Relaxed structures: P63/mcm Ti5Si3(10-10) on Pm-3m BaSnO3(110)

2 cells of Ti5Si3(10-10) on 3 of BaSnO3(110), with [1-210] along [1-11]; the film is strained by −1.1% and −4.0% in the plane and +1.9% along its normal. The learned potential PET-MAD placed the film on the substrate, for up to three pairs of terminations. DFT then relaxed up to 6 Å on each side of the interface, with the rest of the substrate held and the rest of the film rigid, and the same atoms of each slab alone.

The interface (21 Ba, 63 O, 24 Si, 21 Sn and 40 Ti atoms), relaxed in r2SCAN+rVV10:
169
Lattice="4.1233 5.8312 0 -8.2465 5.8312 0 0 0 46.08" pbc="T T F"
O -6.184 4.471 6.582
O -2.061 4.47 6.582
O 2.063 4.471 6.582
Ba -4.122 5.684 7.59
Ba 0.001 5.684 7.59
Ba -4.122 11.515 7.59
O 0.001 2.621 7.734
O -4.122 8.452 7.734
O 0.001 8.452 7.734
Sn -2.06 2.974 7.831
Sn 2.063 2.974 7.831
Sn -2.06 8.805 7.831
O -6.185 7.136 9.03
O -2.061 7.136 9.03
O 2.062 7.136 9.03
O -2.065 4.23 9.402
O 2.058 4.23 9.402
O -2.065 10.061 9.402
O -0.001 0.017 10.661
Ba -0.002 2.889 10.712
Sn -6.185 5.826 10.665
O -4.124 5.848 10.661
Sn -2.062 5.826 10.665
O -0.001 5.848 10.661
Sn 2.061 5.826 10.665
Ba -4.126 8.72 10.712
Ba -0.003 8.72 10.712
O -2.062 1.458 12.134
O -6.185 4.373 12.134
O -2.062 4.373 12.134
O 2.062 4.373 12.134
O -6.185 7.289 12.134
O -2.062 7.289 12.134
Ba 0 0 13.592
O -4.123 2.916 13.592
Sn -2.062 2.916 13.592
O 0 2.916 13.592
Sn 2.062 2.916 13.592
Ba -4.123 5.831 13.592
Ba 0 5.831 13.592
O -4.123 8.747 13.592
Sn -2.062 8.747 13.592
O -2.062 1.458 15.05
O -6.185 4.373 15.05
O -2.062 4.373 15.05
O 2.062 4.373 15.05
O -6.185 7.289 15.05
O -2.062 7.289 15.05
O 0 0 16.508
Ba -4.123 2.916 16.508
Ba 0 2.916 16.508
Sn -6.185 5.831 16.508
O -4.123 5.831 16.508
Sn -2.062 5.831 16.508
O 0 5.831 16.508
Sn 2.062 5.831 16.508
Ba -4.123 8.747 16.508
O -2.062 1.458 17.965
O -6.185 4.373 17.965
O -2.062 4.373 17.965
O 2.062 4.373 17.965
O -6.185 7.289 17.965
O -2.062 7.289 17.965
Ba 0 0 19.423
O -4.123 2.916 19.423
Sn -2.062 2.916 19.423
O 0 2.916 19.423
Sn 2.062 2.916 19.423
Ba -4.123 5.831 19.423
Ba 0 5.831 19.423
O -4.123 8.747 19.423
Sn -2.062 8.747 19.423
O -2.062 1.458 20.881
O -6.185 4.373 20.881
O -2.062 4.373 20.881
O 2.062 4.373 20.881
O -6.185 7.289 20.881
O -2.062 7.289 20.881
O 0.01 0.062 22.295
Ba -4.112 2.924 22.317
Ba 0.023 2.913 22.287
Sn -6.199 5.811 22.342
Sn -2.061 5.834 22.34
O 0.008 5.885 22.321
Sn 2.09 5.858 22.317
Ba -4.139 8.757 22.305
O -4.12 5.763 22.36
O 2.171 4.443 23.748
O -1.944 4.401 23.843
O -6.109 7.23 23.794
O -2.008 1.427 23.888
O -2.135 7.272 23.882
O -2.248 10.234 23.904
O -4.102 3.131 25.012
Ba 0.04 5.747 25.08
Sn 1.941 2.943 25.249
Ba -4.166 5.856 25.192
Ba -0.037 0.027 25.358
Sn -2.077 2.918 25.353
Sn -1.964 8.742 25.374
O 1.934 5.318 26.983
O -0.271 7.003 27.179
O -5.835 5.402 27.292
O -2.755 5.321 27.356
O 1.163 2.297 27.484
Ti 2.23 3.866 28.238
Ti 1.265 6.649 28.278
Ti -1.703 6.694 28.346
Ti -2.638 9.799 28.325
Ti -2.3 3.899 28.642
Ti -6.358 6.737 28.724
Ti -0.206 2.356 28.803
Ti -4.305 5.334 28.763
Si -4.117 7.856 29.209
Si 3.803 5.684 29.317
Si -0.056 4.824 29.419
Si -0.417 8.756 29.408
Si -2.088 2.031 30.575
Si 1.61 2.816 30.628
Si -6.129 4.899 30.613
Si -2.449 5.667 30.632
Ti 1.889 5.331 31.012
Ti -2.284 8.209 31.044
Ti -0.201 6.788 31.055
Ti -4.316 9.661 31.066
Ti 0.313 0.936 31.607
Ti -4.82 6.782 31.588
Ti -0.711 3.82 31.68
Ti -3.814 3.877 31.671
Ti -2.211 1.751 33.189
Ti 1.819 3.04 33.195
Ti -6.332 4.676 33.188
Si 3.31 5.196 33.205
Si 0.427 5.437 33.206
Ti -2.31 5.962 33.201
Si -0.813 8.104 33.215
Si -3.711 8.346 33.212
Ti 0.302 0.914 34.87
Ti -3.821 3.83 34.87
Ti -0.692 3.885 34.87
Ti -4.815 6.801 34.87
Ti 1.865 5.314 35.352
Ti -0.195 6.772 35.35
Ti -2.258 8.23 35.352
Ti -4.318 9.688 35.35
Si -2.027 1.995 35.785
Si 1.638 2.803 35.785
Si -6.15 4.91 35.785
Si -2.486 5.718 35.785
Si 0.041 4.923 37.159
Si 3.691 5.705 37.157
Si -4.082 7.838 37.159
Si -0.432 8.621 37.157
Ti -0.195 2.398 37.601
Ti -2.256 3.856 37.602
Ti -4.318 5.313 37.601
Ti -6.379 6.772 37.602
Ti 2.359 3.826 38.141
Ti -1.764 6.742 38.141
Ti 1.374 6.802 38.138
Ti -2.749 9.718 38.138
Ti -0.153 4.647 39.616
Ti 3.884 5.981 39.614
Ti -4.276 7.563 39.616
Ti -0.24 8.896 39.614
Si 1.257 2.268 39.782
Si -1.648 2.531 39.779
Si -2.866 5.184 39.782
Si -5.771 5.447 39.779

The strained slab of P63/mcm Ti5Si3(10-10) alone (24 Si and 40 Ti atoms), relaxed in r2SCAN+rVV10:
64
Lattice="4.1233 5.8312 0 -8.2465 5.8312 0 0 0 25.6" pbc="T T F"
Ti 2.383 3.965 7.114
Ti -1.74 6.881 7.114
Ti 1.502 7.07 7.114
Ti -2.621 9.986 7.114
Ti -0.119 2.602 7.491
Ti -2.181 4.06 7.468
Ti -4.242 5.518 7.491
Ti -6.304 6.975 7.469
Si 0.111 5.128 7.911
Si 3.774 5.908 7.91
Si -4.012 8.043 7.912
Si -0.349 8.824 7.912
Si -1.94 2.227 9.35
Si 1.703 2.977 9.349
Si -6.063 5.142 9.35
Si -2.421 5.893 9.349
Ti 1.943 5.518 9.727
Ti -0.119 6.976 9.735
Ti -2.181 8.433 9.727
Ti -4.242 9.891 9.735
Ti 0.372 1.117 10.278
Ti -3.751 4.033 10.279
Ti -0.61 4.086 10.278
Ti -4.733 7.002 10.278
Ti -2.13 1.949 11.898
Ti 1.892 3.254 11.897
Ti -6.253 4.865 11.898
Si 3.395 5.392 11.903
Si 0.49 5.643 11.902
Ti -2.231 6.17 11.898
Si -0.728 8.307 11.903
Si -3.633 8.559 11.902
Ti 0.378 1.117 13.563
Ti -3.745 4.032 13.563
Ti -0.615 4.088 13.563
Ti -4.739 7.003 13.563
Ti 1.942 5.517 14.045
Ti -0.119 6.975 14.044
Ti -2.182 8.432 14.045
Ti -4.242 9.89 14.044
Si -1.95 2.197 14.478
Si 1.714 3.005 14.478
Si -6.074 5.113 14.478
Si -2.409 5.921 14.478
Si 0.117 5.125 15.852
Si 3.768 5.908 15.85
Si -4.006 8.041 15.852
Si -0.355 8.823 15.85
Ti -0.119 2.6 16.294
Ti -2.18 4.058 16.295
Ti -4.242 5.516 16.294
Ti -6.303 6.974 16.295
Ti 2.435 4.028 16.834
Ti -1.688 6.944 16.834
Ti 1.45 7.005 16.831
Ti -2.673 9.92 16.831
Ti -0.163 0.352 18.307
Ti -4.286 3.268 18.307
Ti -0.077 4.85 18.309
Ti -4.2 7.765 18.309
Si 1.334 2.47 18.475
Si -1.571 2.733 18.472
Si -2.79 5.386 18.475
Si -5.695 5.649 18.472

The interface (21 Ba, 63 O, 24 Si, 21 Sn and 40 Ti atoms), relaxed in r2SCAN+rVV10:
169
Lattice="4.1233 5.8312 0 -8.2465 5.8312 0 0 0 48" pbc="T T F"
O -6.184 4.471 7.447
O -2.061 4.47 7.447
O 2.063 4.471 7.447
Ba -4.122 5.684 8.455
Ba 0.001 5.684 8.455
Ba -4.122 11.515 8.455
O 0.001 2.621 8.599
O -4.122 8.452 8.599
O 0.001 8.452 8.599
Sn -2.06 2.974 8.696
Sn 2.063 2.974 8.696
Sn -2.06 8.805 8.696
O -6.185 7.136 9.894
O -2.061 7.136 9.894
O 2.062 7.136 9.894
O -2.065 4.23 10.267
O 2.058 4.23 10.267
O -2.065 10.061 10.267
O -0.001 0.017 11.526
Sn -6.185 5.826 11.53
O -4.124 5.848 11.526
Sn -2.062 5.826 11.53
O -0.001 5.848 11.526
Sn 2.061 5.826 11.53
Ba -0.002 2.889 11.577
Ba -4.126 8.72 11.577
Ba -0.003 8.72 11.577
O -2.062 1.458 12.999
O -6.185 4.373 12.999
O -2.062 4.373 12.999
O 2.062 4.373 12.999
O -6.185 7.289 12.999
O -2.062 7.289 12.999
Ba 0 0 14.457
O -4.123 2.916 14.457
Sn -2.062 2.916 14.457
O 0 2.916 14.457
Sn 2.062 2.916 14.457
Ba -4.123 5.831 14.457
Ba 0 5.831 14.457
O -4.123 8.747 14.457
Sn -2.062 8.747 14.457
O -2.062 1.458 15.914
O -6.185 4.373 15.914
O -2.062 4.373 15.914
O 2.062 4.373 15.914
O -6.185 7.289 15.914
O -2.062 7.289 15.914
O 0 0 17.372
Ba -4.123 2.916 17.372
Ba 0 2.916 17.372
Sn -6.185 5.831 17.372
O -4.123 5.831 17.372
Sn -2.062 5.831 17.372
O 0 5.831 17.372
Sn 2.062 5.831 17.372
Ba -4.123 8.747 17.372
O -2.062 1.458 18.83
O -6.185 4.373 18.83
O -2.062 4.373 18.83
O 2.062 4.373 18.83
O -6.185 7.289 18.83
O -2.062 7.289 18.83
Ba 0 0 20.288
O -4.123 2.916 20.288
Sn -2.062 2.916 20.288
O 0 2.916 20.288
Sn 2.062 2.916 20.288
Ba -4.123 5.831 20.288
Ba 0 5.831 20.288
O -4.123 8.747 20.288
Sn -2.062 8.747 20.288
O -2.062 1.458 21.746
O -6.185 4.373 21.746
O -2.062 4.373 21.746
O 2.062 4.373 21.746
O -6.185 7.289 21.746
O -2.062 7.289 21.746
Ba -4.111 2.92 23.148
Ba 0.003 2.908 23.209
O -8.242 5.833 23.203
Sn -2.065 5.819 23.208
O -0.015 5.752 23.187
Sn 2.048 5.818 23.195
Sn -6.164 5.856 23.192
O -4.107 5.906 23.168
Ba -4.12 8.76 23.19
O 2.097 4.428 24.727
O -6.055 4.466 24.681
O -1.909 7.247 24.705
O -6.205 7.269 24.714
O 1.972 7.257 24.658
O -2.252 4.39 24.755
O -0.056 3.008 25.888
O -4 8.766 25.851
Ba -4.126 11.65 25.948
Ba -0.039 5.76 26.059
Ba -4.073 5.973 26.078
Sn -2.005 8.789 26.138
Sn -2.021 2.833 26.229
Sn -6.172 8.75 26.233
O -2.037 5.479 27.83
O -0.248 7.462 28.317
O -5.039 5.137 28.432
O -4.343 10.476 28.368
Si -2.284 4.295 28.971
Si 1.218 5.168 29.045
Si -6.74 7.466 28.989
Si -2.972 8.123 29.067
Ti -2.635 1.915 29.154
Ti -0.638 9.184 29.214
Ti -6.8 4.871 29.326
Ti -0.609 0.463 29.451
Ti -1.103 6.357 29.639
Ti -5.2 9.281 29.667
Ti -4.33 6.265 29.85
Ti -0.083 3.394 30.08
Si -1.34 1.828 31.509
Ti -2.635 4.275 31.499
Si -5.355 4.653 31.51
Ti -6.75 7.073 31.547
Si 0.013 7.854 31.463
Si -4.137 10.703 31.529
Ti 1.396 5.465 31.555
Ti -2.75 8.338 31.556
Ti -0.161 3.298 33.208
Ti -4.276 6.216 33.181
Ti -1.129 6.27 33.151
Ti -5.278 9.173 33.158
Ti 3.47 6.244 33.638
Ti -0.654 9.156 33.647
Ti 1.402 7.698 33.666
Ti -2.702 10.613 33.673
Si -2.481 4.385 34.093
Si 1.178 5.182 34.093
Si -6.605 7.3 34.093
Si -2.945 8.098 34.093
Si -0.883 2.265 35.499
Si -5.006 5.181 35.499
Si -0.419 7.3 35.499
Si -4.542 10.216 35.499
Ti 1.41 3.325 35.908
Ti -0.651 4.783 35.907
Ti -2.713 6.241 35.908
Ti -4.774 7.698 35.907
Ti -3.208 3.353 36.405
Ti 1.905 6.213 36.406
Ti -7.331 6.269 36.405
Ti -2.218 9.129 36.406
Ti -0.741 2.466 38.029
Ti -4.864 5.382 38.029
Ti -0.561 7.099 38.028
Ti -4.684 10.014 38.028
Si 0.805 4.659 38.077
Si -2.108 4.907 38.078
Si -3.318 7.574 38.077
Si -6.231 7.822 38.078
Ti -3.203 3.371 39.777
Ti 1.895 6.204 39.771
Ti -7.326 6.286 39.777
Ti -2.228 9.119 39.771
Ti 1.404 3.325 40.247
Ti -2.72 6.24 40.247
Ti -0.65 4.786 40.254
Ti -4.774 7.702 40.254
Si -0.881 2.288 40.624
Si -5.004 5.204 40.624
Si -0.438 7.289 40.622
Si -4.561 10.204 40.622

The strained slab of P63/mcm Ti5Si3(10-10) alone (24 Si and 40 Ti atoms), relaxed in r2SCAN+rVV10:
64
Lattice="4.1233 5.8312 0 -8.2465 5.8312 0 0 0 25.6" pbc="T T F"
Si -2.467 4.374 6.956
Si 1.203 5.19 6.955
Si -6.591 7.29 6.956
Si -2.92 8.106 6.955
Ti 3.491 6.239 7.329
Ti 1.43 7.698 7.327
Ti -0.632 9.155 7.329
Ti -2.693 10.613 7.327
Ti -0.135 3.299 7.862
Ti -4.258 6.214 7.862
Ti -1.129 6.266 7.861
Ti -5.252 9.181 7.861
Si -1.235 1.745 9.495
Ti -2.617 4.161 9.544
Si -5.358 4.66 9.495
Ti 1.354 5.402 9.544
Ti -6.741 7.077 9.544
Si -0.029 7.818 9.495
Ti -2.769 8.317 9.544
Si -4.152 10.734 9.495
Ti -0.14 3.291 11.182
Ti -4.263 6.207 11.182
Ti -1.123 6.271 11.182
Ti -5.247 9.187 11.182
Ti 3.491 6.239 11.658
Ti 1.43 7.697 11.66
Ti -0.632 9.155 11.658
Ti -2.693 10.613 11.66
Si -2.462 4.383 12.098
Si 1.198 5.18 12.099
Si -6.585 7.298 12.098
Si -2.925 8.096 12.099
Si -0.864 2.264 13.504
Si -4.987 5.179 13.504
Si -0.399 7.298 13.504
Si -4.522 10.214 13.504
Ti 1.43 3.323 13.914
Ti -0.632 4.781 13.912
Ti -2.693 6.239 13.914
Ti -4.755 7.696 13.912
Ti -3.188 3.351 14.411
Ti 1.925 6.211 14.412
Ti -7.312 6.267 14.411
Ti -2.199 9.127 14.412
Ti -0.722 2.464 16.034
Ti -4.845 5.38 16.034
Ti -0.542 7.097 16.033
Ti -4.665 10.012 16.033
Si 0.824 4.657 16.082
Si -2.088 4.905 16.084
Si -3.299 7.573 16.082
Si -6.211 7.821 16.084
Ti -3.183 3.369 17.782
Ti 1.914 6.202 17.776
Ti -7.307 6.284 17.782
Ti -2.209 9.117 17.776
Ti 1.423 3.323 18.253
Ti -0.631 4.784 18.259
Ti -2.7 6.239 18.253
Ti -4.754 7.7 18.259
Si -0.861 2.286 18.629
Si -4.984 5.202 18.629
Si -0.418 7.287 18.627
Si -4.541 10.202 18.627

The interface (21 Ba, 63 O, 24 Si, 21 Sn and 40 Ti atoms), relaxed in r2SCAN+rVV10:
169
Lattice="4.1233 5.8312 0 -8.2465 5.8312 0 0 0 46.08" pbc="T T F"
O -6.184 4.471 6.505
O -2.061 4.47 6.505
O 2.063 4.471 6.505
Ba -4.122 5.684 7.513
Ba 0.001 5.684 7.513
Ba -4.122 11.515 7.513
O 0.001 2.621 7.657
O -4.122 8.452 7.657
O 0.001 8.452 7.657
Sn -2.06 2.974 7.754
Sn 2.063 2.974 7.754
Sn -2.06 8.805 7.754
O -6.185 7.136 8.953
O -2.061 7.136 8.953
O 2.062 7.136 8.953
O -2.065 4.23 9.325
O 2.058 4.23 9.325
O -2.065 10.061 9.325
O -0.001 0.017 10.584
Ba -0.002 2.889 10.635
Sn -6.185 5.826 10.588
O -4.124 5.848 10.584
Sn -2.062 5.826 10.588
O -0.001 5.848 10.584
Sn 2.061 5.826 10.588
Ba -4.126 8.72 10.635
Ba -0.003 8.72 10.635
O -2.062 1.458 12.057
O -6.185 4.373 12.057
O -2.062 4.373 12.057
O 2.062 4.373 12.057
O -6.185 7.289 12.057
O -2.062 7.289 12.057
Ba 0 0 13.515
O -4.123 2.916 13.515
Sn -2.062 2.916 13.515
O 0 2.916 13.515
Sn 2.062 2.916 13.515
Ba -4.123 5.831 13.515
Ba 0 5.831 13.515
O -4.123 8.747 13.515
Sn -2.062 8.747 13.515
O -2.062 1.458 14.973
O -6.185 4.373 14.973
O -2.062 4.373 14.973
O 2.062 4.373 14.973
O -6.185 7.289 14.973
O -2.062 7.289 14.973
O 0 0 16.43
Ba -4.123 2.916 16.43
Ba 0 2.916 16.43
Sn -6.185 5.831 16.43
O -4.123 5.831 16.43
Sn -2.062 5.831 16.43
O 0 5.831 16.43
Sn 2.062 5.831 16.43
Ba -4.123 8.747 16.43
O -2.062 1.458 17.888
O -6.185 4.373 17.888
O -2.062 4.373 17.888
O 2.062 4.373 17.888
O -6.185 7.289 17.888
O -2.062 7.289 17.888
Ba 0 0 19.346
O -4.123 2.916 19.346
Sn -2.062 2.916 19.346
O 0 2.916 19.346
Sn 2.062 2.916 19.346
Ba -4.123 5.831 19.346
Ba 0 5.831 19.346
O -4.123 8.747 19.346
Sn -2.062 8.747 19.346
O -2.062 1.458 20.804
O -6.185 4.373 20.804
O -2.062 4.373 20.804
O 2.062 4.373 20.804
O -6.185 7.289 20.804
O -2.062 7.289 20.804
Ba -4.05 2.921 22.18
Ba 0.057 2.893 22.184
O 4.104 5.824 22.182
Ba -4.17 8.732 22.237
Sn -6.221 5.805 22.278
O -4.137 5.77 22.3
Sn -2.054 5.842 22.281
Sn 2.079 5.836 22.277
O 0.005 5.853 22.293
O -2.175 4.376 23.75
O 2.101 4.374 23.747
O -6.218 7.222 23.701
O -2.072 7.335 23.727
O -1.941 1.483 23.751
O -2.431 10.208 23.826
Ba -4.001 6.04 25.117
Ba 0.165 6.178 25.122
Ba 4.037 5.758 25.178
Sn -1.585 8.907 25.202
Sn -1.42 3.145 25.253
Sn 1.817 2.947 25.427
O -2.832 2.318 26.448
O -2.979 8.107 26.447
O 1.741 4.807 26.501
O -1.717 4.918 26.469
O -5.925 5.295 26.981
Si -1.432 5.131 28.112
Si 0.023 2.3 28.206
Si -4.6 5.184 28.204
Ti -3.044 2.745 28.253
Ti 1.469 4.558 28.306
Ti -2.954 7.564 28.258
Si -5.67 7.966 28.393
Ti -7.128 5.714 28.46
O 3.359 5.156 28.64
Ti -0.391 6.581 29.857
Ti 2.782 6.608 29.936
Ti -4.479 9.526 29.989
Ti -1.388 9.504 30.014
Ti -0.908 3.673 30.221
Ti -2.93 5.114 30.27
Ti -4.988 6.571 30.416
Ti 1.187 2.235 30.519
Si -3.157 2.6 30.853
Si 1.323 4.762 30.935
Si -2.717 7.619 30.868
Si -7.227 5.558 31.008
Si -1.101 5.507 32.205
Si -0.674 1.843 32.25
Si -4.754 4.737 32.257
Si -5.206 8.441 32.281
Ti 3.237 5.14 32.669
Ti 1.175 6.603 32.705
Ti -0.877 8.038 32.675
Ti -2.925 9.488 32.705
Ti -2.451 3.652 33.175
Ti 0.681 3.69 33.215
Ti -6.552 6.593 33.247
Ti -3.42 6.603 33.186
Ti -0.81 1.572 34.843
Ti -4.934 4.488 34.843
Si 1.79 5.255 34.842
Ti -0.944 5.771 34.843
Si 0.578 7.921 34.842
Si -2.333 8.171 34.842
Ti -5.067 8.687 34.843
Si -3.546 10.837 34.842
Ti -2.442 3.644 36.457
Ti 0.685 3.697 36.454
Ti -6.565 6.559 36.457
Ti -3.438 6.613 36.454
Ti 3.244 5.127 37.007
Ti 1.185 6.588 37.006
Ti -0.88 8.043 37.007
Ti -2.939 9.504 37.006
Si -0.636 1.824 37.383
Si -4.759 4.74 37.383
Si -1.118 5.517 37.384
Si -5.241 8.433 37.384
Si -3.174 2.613 38.857
Si 1.413 4.73 38.852
Si -7.298 5.528 38.857
Si -2.711 7.646 38.852
Ti 1.183 2.214 39.194
Ti -0.879 3.671 39.193
Ti -2.94 5.13 39.194
Ti -5.002 6.586 39.193
Ti -0.42 6.516 39.625
Ti 2.779 6.658 39.622
Ti -4.543 9.432 39.625
Ti -1.344 9.573 39.622

The strained slab of P63/mcm Ti5Si3(10-10) alone (24 Si and 40 Ti atoms), relaxed in r2SCAN+rVV10:
64
Lattice="4.1233 5.8312 0 -8.2465 5.8312 0 0 0 25.6" pbc="T T F"
Si -0.199 2.305 7.104
Si -1.543 5.045 7.103
Si -4.322 5.22 7.103
Si -5.668 7.961 7.103
Ti -2.952 2.854 7.271
Ti 1.21 4.495 7.271
Ti -7.075 5.77 7.271
Ti -2.914 7.411 7.271
Ti -0.379 6.565 8.766
Ti 2.76 6.616 8.766
Ti -4.502 9.481 8.766
Ti -1.364 9.531 8.766
Ti 1.19 2.217 9.306
Ti -0.872 3.675 9.257
Ti -2.933 5.133 9.306
Ti -4.995 6.59 9.255
Si -3.162 2.606 9.746
Si 1.42 4.743 9.745
Si -7.285 5.522 9.746
Si -2.704 7.659 9.745
Si -0.652 1.822 11.113
Si -4.775 4.738 11.113
Si -1.092 5.528 11.113
Si -5.215 8.443 11.112
Ti 3.252 5.133 11.546
Ti -0.871 8.049 11.546
Ti 1.19 6.59 11.552
Ti -2.933 9.506 11.552
Ti -2.435 3.658 12.049
Ti 0.692 3.692 12.048
Ti -6.559 6.574 12.049
Ti -3.431 6.608 12.048
Ti -0.805 1.575 13.696
Ti -4.928 4.49 13.696
Si 1.796 5.258 13.695
Ti -0.938 5.774 13.696
Si 0.583 7.924 13.695
Si -2.327 8.174 13.695
Ti -5.061 8.69 13.696
Si -3.54 10.839 13.695
Ti -2.436 3.646 15.31
Ti 0.691 3.7 15.308
Ti -6.56 6.562 15.31
Ti -3.432 6.615 15.308
Ti 3.249 5.13 15.861
Ti 1.19 6.591 15.859
Ti -0.874 8.046 15.861
Ti -2.933 9.507 15.859
Si -0.63 1.827 16.237
Si -4.753 4.742 16.237
Si -1.113 5.52 16.237
Si -5.236 8.435 16.237
Si -3.169 2.615 17.71
Si 1.418 4.732 17.706
Si -7.292 5.531 17.71
Si -2.705 7.648 17.706
Ti 1.189 2.217 18.047
Ti -0.873 3.673 18.046
Ti -2.934 5.132 18.047
Ti -4.997 6.589 18.046
Ti -0.414 6.519 18.478
Ti 2.785 6.66 18.475
Ti -4.538 9.434 18.478
Ti -1.338 9.576 18.475
